Relaxed structures from a DFT study of the fcc Ir(111) / 2 atomic planes of hcp Ti(0001) / fcc Ir(111) junction

They can include metastable forms and reference structures, such as a clean host or a free molecule. Learned potentials proposed many of the starting structures, and made any amorphous part.

One of the parted halves (Ir78Ti26, net moment 13.2 μB), relaxed in r2SCAN with the first 32 atoms held:
104
Lattice="10.7785 0 0 -5.3892 9.3345 0 0 0 38" pbc="T T F"
Ir 1.223 0.342 28.756
Ir 3.918 0.342 28.756
Ir 6.612 0.342 28.756
Ir 9.307 0.342 28.756
Ir -0.124 2.676 28.756
Ir 2.57 2.676 28.756
Ir 5.265 2.676 28.756
Ir 7.96 2.676 28.756
Ir -1.472 5.01 28.756
Ir 1.223 5.01 28.756
Ir 3.918 5.01 28.756
Ir 6.612 5.01 28.756
Ir -2.819 7.343 28.756
Ir -0.124 7.343 28.756
Ir 2.57 7.343 28.756
Ir 5.265 7.343 28.756
Ir 1.223 1.898 30.987
Ir 3.918 1.898 30.987
Ir 6.612 1.898 30.987
Ir 9.307 1.898 30.987
Ir -0.124 4.232 30.987
Ir 2.57 4.232 30.987
Ir 5.265 4.232 30.987
Ir 7.96 4.232 30.987
Ir -1.472 6.565 30.987
Ir 1.223 6.565 30.987
Ir 3.918 6.565 30.987
Ir 6.612 6.565 30.987
Ir -2.819 8.899 30.987
Ir -0.124 8.899 30.987
Ir 2.57 8.899 30.987
Ir 5.265 8.899 30.987
Ti 3.95 8.614 17.413
Ti -1.403 5.071 17.614
Ti 3.983 5.461 17.624
Ti 6.302 0.735 17.705
Ti 1.541 0.769 17.711
Ti 9.387 1.989 17.665
Ti 1.078 4.123 17.739
Ti 6.934 4.084 17.795
Ti -1.465 7.883 17.839
Ti 1.55 7.069 18.01
Ti 6.351 7.091 18.014
Ti -0.161 0.281 19.643
Ti 8.07 0.324 19.632
Ti 3.862 2.009 19.619
Ti 3.945 7.166 19.623
Ti 1.144 2.51 19.944
Ti -1.581 3.422 19.86
Ti 2.557 4.821 19.876
Ti 5.374 4.811 19.877
Ti -0.013 5.889 19.901
Ti -2.863 5.952 19.897
Ti 6.534 2.347 20.008
Ti -2.957 8.803 20.008
Ti 0.044 8.789 19.995
Ir 2.616 2.74 21.944
Ir 9.311 0.223 21.968
Ir 3.922 0.391 21.953
Ir 5.212 2.749 21.994
Ir -1.47 5.012 22.02
Ir 3.926 5.133 22.02
Ti 2.407 7.349 22.025
Ti 5.438 7.348 22.032
Ir 1.223 0.382 22.053
Ir 6.617 0.372 22.053
Ir 8.008 2.644 22.073
Ir -0.176 2.655 22.064
Ir 1.192 4.989 22.091
Ir 6.655 5 22.105
Ir -2.806 7.343 22.122
Ir -0.133 7.334 22.108
Ir 9.305 1.849 24.321
Ir 1.237 1.904 24.329
Ir 3.919 1.902 24.316
Ir 6.596 1.902 24.334
Ir -0.124 4.205 24.332
Ir 2.587 4.239 24.317
Ir 5.259 4.244 24.327
Ir 7.968 4.201 24.336
Ir 1.235 6.558 24.296
Ir 3.92 6.582 24.261
Ir 6.606 6.56 24.305
Ir -2.812 8.919 24.327
Ir -0.125 8.914 24.322
Ir 2.575 8.877 24.275
Ir 5.27 8.878 24.274
Ir -1.468 6.562 24.364
Ir 3.918 3.462 26.547
Ir -4.17 8.117 26.536
Ir -1.469 8.118 26.543
Ir 1.232 8.116 26.535
Ir 3.921 8.125 26.526
Ir -0.122 1.127 26.561
Ir 2.566 1.12 26.552
Ir 5.269 1.119 26.551
Ir 7.958 1.126 26.562
Ir -1.469 3.448 26.56
Ir 1.223 3.462 26.554
Ir 6.616 3.46 26.556
Ir -2.809 5.777 26.573
Ir -0.131 5.778 26.572
Ir 2.563 5.792 26.553
Ir 5.274 5.792 26.557

One of the parted halves (Ir80Ti26), relaxed in r2SCAN with the first 32 atoms held:
106
Lattice="10.7785 0 0 -5.3892 9.3345 0 0 0 38" pbc="T T F"
Ir 0 1.556 6.5
Ir 2.695 1.556 6.5
Ir 5.389 1.556 6.5
Ir 8.084 1.556 6.5
Ir -1.347 3.889 6.5
Ir 1.347 3.889 6.5
Ir 4.042 3.889 6.5
Ir 6.737 3.889 6.5
Ir -2.695 6.223 6.5
Ir 0 6.223 6.5
Ir 2.695 6.223 6.5
Ir 5.389 6.223 6.5
Ir -4.042 8.557 6.5
Ir -1.347 8.557 6.5
Ir 1.347 8.557 6.5
Ir 4.042 8.557 6.5
Ir 1.347 0.778 8.73
Ir 4.042 0.778 8.73
Ir 6.737 0.778 8.73
Ir 9.431 0.778 8.73
Ir 0 3.111 8.73
Ir 2.695 3.111 8.73
Ir 5.389 3.111 8.73
Ir 8.084 3.111 8.73
Ir -1.347 5.445 8.73
Ir 1.347 5.445 8.73
Ir 4.042 5.445 8.73
Ir 6.737 5.445 8.73
Ir -2.695 7.779 8.73
Ir 0 7.779 8.73
Ir 2.695 7.779 8.73
Ir 5.389 7.779 8.73
Ir 2.681 0.004 10.937
Ir 8.083 0 10.942
Ir 10.767 0.005 10.938
Ir -1.347 2.339 10.937
Ir 1.343 2.338 10.939
Ir 4.04 2.329 10.939
Ir 6.737 2.323 10.938
Ir -2.692 4.664 10.929
Ir 0.009 4.677 10.936
Ir 2.7 4.668 10.939
Ir 5.392 4.655 10.936
Ir -1.346 7.006 10.93
Ir 1.356 7.007 10.938
Ir 4.045 6.998 10.937
Ir 6.732 7.002 10.93
Ir -0.005 9.333 10.938
Ir 6.744 3.855 13.149
Ir -2.696 6.222 13.12
Ir 5.372 1.549 13.173
Ir 0.001 1.572 13.173
Ir 2.677 1.564 13.166
Ir 8.098 1.556 13.174
Ir -1.323 3.911 13.152
Ir 1.361 3.898 13.166
Ir 4.04 3.871 13.167
Ir 0.023 6.248 13.151
Ir 2.706 6.212 13.173
Ir 5.393 6.188 13.151
Ir 4.032 8.542 13.175
Ir -4.079 8.566 13.15
Ir -1.381 8.568 13.152
Ir 1.337 8.57 13.176
Ir 6.792 5.391 15.35
Ir -2.772 7.758 15.347
Ir 8.152 3.108 15.44
Ir -1.332 5.522 15.351
Ir 5.349 7.719 15.438
Ir -0.033 7.842 15.441
Ir 3.96 0.748 15.473
Ir 1.279 0.783 15.481
Ir 6.766 0.773 15.474
Ir 9.41 0.754 15.473
Ir 2.693 3.11 15.515
Ir 5.419 3.052 15.474
Ir 0.011 3.196 15.471
Ir 4.106 5.392 15.472
Ir 1.382 5.503 15.475
Ir 2.682 7.808 15.477
Ti 5.286 0.735 17.602
Ti -0.656 2.053 17.6
Ti 7.06 2.915 17.641
Ti 4.267 3.723 17.637
Ti 1.377 4.167 17.635
Ti -1.575 4.802 17.635
Ti 6.292 5.963 17.634
Ti 3.455 6.542 17.604
Ti 0.679 6.988 17.642
Ti -2.026 7.899 17.632
Ti -5.048 8.761 17.636
Ti 8.083 0 17.713
Ti 2.438 1.44 17.651
Ti 4.085 1.964 19.781
Ti 0.997 2.507 19.781
Ti 8.889 3.207 19.824
Ti 5.995 4.18 19.803
Ti 3.001 4.878 19.776
Ti 0.114 5.426 19.805
Ti -2.702 6.224 19.757
Ti 5.076 7.04 19.823
Ti -0.489 8.425 19.819
Ti -3.424 9.032 19.804
Ti 9.775 0.44 19.887
Ti 6.854 1.244 19.892
Ti 2.232 7.652 19.89

One of the parted halves (Ir80Ti26, net moment 13.6 μB), relaxed in r2SCAN with the first 32 atoms held:
106
Lattice="10.7785 0 0 -5.3892 9.3345 0 0 0 38" pbc="T T F"
Ir 0 1.556 6.5
Ir 2.695 1.556 6.5
Ir 5.389 1.556 6.5
Ir 8.084 1.556 6.5
Ir -1.347 3.889 6.5
Ir 1.347 3.889 6.5
Ir 4.042 3.889 6.5
Ir 6.737 3.889 6.5
Ir -2.695 6.223 6.5
Ir 0 6.223 6.5
Ir 2.695 6.223 6.5
Ir 5.389 6.223 6.5
Ir -4.042 8.557 6.5
Ir -1.347 8.557 6.5
Ir 1.347 8.557 6.5
Ir 4.042 8.557 6.5
Ir 1.347 0.778 8.73
Ir 4.042 0.778 8.73
Ir 6.737 0.778 8.73
Ir 9.431 0.778 8.73
Ir 0 3.111 8.73
Ir 2.695 3.111 8.73
Ir 5.389 3.111 8.73
Ir 8.084 3.111 8.73
Ir -1.347 5.445 8.73
Ir 1.347 5.445 8.73
Ir 4.042 5.445 8.73
Ir 6.737 5.445 8.73
Ir -2.695 7.779 8.73
Ir 0 7.779 8.73
Ir 2.695 7.779 8.73
Ir 5.389 7.779 8.73
Ir 2.681 0.005 10.936
Ir 8.083 0 10.941
Ir 10.767 0.005 10.939
Ir -1.348 2.338 10.937
Ir 1.343 2.338 10.94
Ir 4.04 2.329 10.94
Ir 6.738 2.323 10.939
Ir -2.692 4.664 10.928
Ir 0.009 4.677 10.935
Ir 2.7 4.668 10.94
Ir 5.392 4.655 10.936
Ir -1.346 7.006 10.928
Ir 1.355 7.008 10.939
Ir 4.045 6.998 10.937
Ir 6.731 7.001 10.929
Ir -0.005 9.333 10.937
Ir 6.744 3.855 13.149
Ir -2.696 6.221 13.118
Ir 0.023 6.248 13.149
Ir -4.079 8.564 13.149
Ir 5.371 1.548 13.174
Ir -0.001 1.573 13.174
Ir 2.675 1.564 13.167
Ir 8.097 1.555 13.178
Ir -1.323 3.911 13.152
Ir 1.361 3.899 13.168
Ir 4.041 3.87 13.168
Ir 2.708 6.212 13.174
Ir 5.393 6.188 13.153
Ir 4.031 8.544 13.178
Ir -1.382 8.567 13.151
Ir 1.338 8.57 13.178
Ir 6.792 5.393 15.348
Ir -1.332 5.52 15.346
Ir -2.769 7.757 15.343
Ir 8.152 3.108 15.442
Ir 5.35 7.719 15.443
Ir -0.035 7.843 15.441
Ir 3.965 0.749 15.472
Ir 1.276 0.777 15.47
Ir 6.762 0.775 15.48
Ir 9.412 0.757 15.48
Ir 2.692 3.111 15.509
Ir 5.421 3.052 15.47
Ir 0.009 3.19 15.475
Ir 4.102 5.395 15.475
Ir 1.38 5.505 15.471
Ir 2.682 7.806 15.481
Ti 5.266 0.747 17.625
Ti 2.412 1.45 17.629
Ti -0.647 2.063 17.626
Ti 7.076 2.91 17.645
Ti 4.267 3.703 17.63
Ti 1.389 4.183 17.629
Ti -1.573 4.811 17.635
Ti 6.286 5.951 17.637
Ti 3.445 6.526 17.625
Ti 0.668 7.013 17.644
Ti -2.044 7.908 17.635
Ti 5.704 8.748 17.646
Ti 8.077 0.002 17.699
Ti 3.998 1.965 19.812
Ti 1.041 2.552 19.813
Ti 5.996 4.158 19.819
Ti 3.027 4.821 19.813
Ti 0.129 5.454 19.818
Ti -2.701 6.225 19.787
Ti -3.451 9.059 19.818
Ti 9.758 0.448 19.895
Ti 6.847 1.234 19.894
Ti 8.892 3.253 19.861
Ti 5.096 7.004 19.862
Ti 2.232 7.655 19.893
Ti -0.538 8.415 19.861

One of the parted halves (Ir80), relaxed in r2SCAN with the first 32 atoms held:
80
Lattice="10.7785 0 0 -5.3892 9.3345 0 0 0 38" pbc="T T F"
Ir 1.223 0.342 28.756
Ir 3.918 0.342 28.756
Ir 6.612 0.342 28.756
Ir 9.307 0.342 28.756
Ir -0.124 2.676 28.756
Ir 2.57 2.676 28.756
Ir 5.265 2.676 28.756
Ir 7.96 2.676 28.756
Ir -1.472 5.01 28.756
Ir 1.223 5.01 28.756
Ir 3.918 5.01 28.756
Ir 6.612 5.01 28.756
Ir -2.819 7.343 28.756
Ir -0.124 7.343 28.756
Ir 2.57 7.343 28.756
Ir 5.265 7.343 28.756
Ir 1.223 1.898 30.987
Ir 3.918 1.898 30.987
Ir 6.612 1.898 30.987
Ir 9.307 1.898 30.987
Ir -0.124 4.232 30.987
Ir 2.57 4.232 30.987
Ir 5.265 4.232 30.987
Ir 7.96 4.232 30.987
Ir -1.472 6.565 30.987
Ir 1.223 6.565 30.987
Ir 3.918 6.565 30.987
Ir 6.612 6.565 30.987
Ir -2.819 8.899 30.987
Ir -0.124 8.899 30.987
Ir 2.57 8.899 30.987
Ir 5.265 8.899 30.987
Ir 1.226 0.339 22.126
Ir 3.92 0.34 22.126
Ir 6.615 0.339 22.126
Ir 9.31 0.34 22.125
Ir -0.122 2.673 22.125
Ir 2.573 2.673 22.125
Ir 5.268 2.673 22.125
Ir 7.962 2.673 22.125
Ir -1.469 5.007 22.126
Ir 1.226 5.007 22.126
Ir 3.92 5.007 22.125
Ir 6.615 5.007 22.125
Ir -2.816 7.341 22.125
Ir -0.122 7.34 22.126
Ir 2.573 7.341 22.126
Ir 5.267 7.34 22.125
Ir 1.229 1.896 24.311
Ir 3.924 1.896 24.311
Ir 6.619 1.896 24.311
Ir 9.313 1.896 24.311
Ir -0.118 4.229 24.311
Ir 2.576 4.229 24.311
Ir 5.271 4.229 24.311
Ir 7.966 4.229 24.311
Ir -1.465 6.563 24.311
Ir 1.229 6.563 24.312
Ir 3.924 6.563 24.311
Ir 6.618 6.563 24.311
Ir -2.813 8.896 24.312
Ir -0.118 8.897 24.312
Ir 2.577 8.897 24.311
Ir 5.271 8.896 24.311
Ir -0.121 1.119 26.538
Ir 2.573 1.119 26.538
Ir 5.268 1.119 26.538
Ir 7.963 1.119 26.537
Ir -1.469 3.452 26.538
Ir 1.226 3.452 26.538
Ir 3.921 3.452 26.538
Ir 6.615 3.452 26.538
Ir -2.816 5.786 26.538
Ir -0.121 5.786 26.538
Ir 2.573 5.786 26.538
Ir 5.268 5.786 26.538
Ir -4.163 8.12 26.538
Ir -1.469 8.12 26.538
Ir 1.226 8.12 26.538
Ir 3.921 8.12 26.538
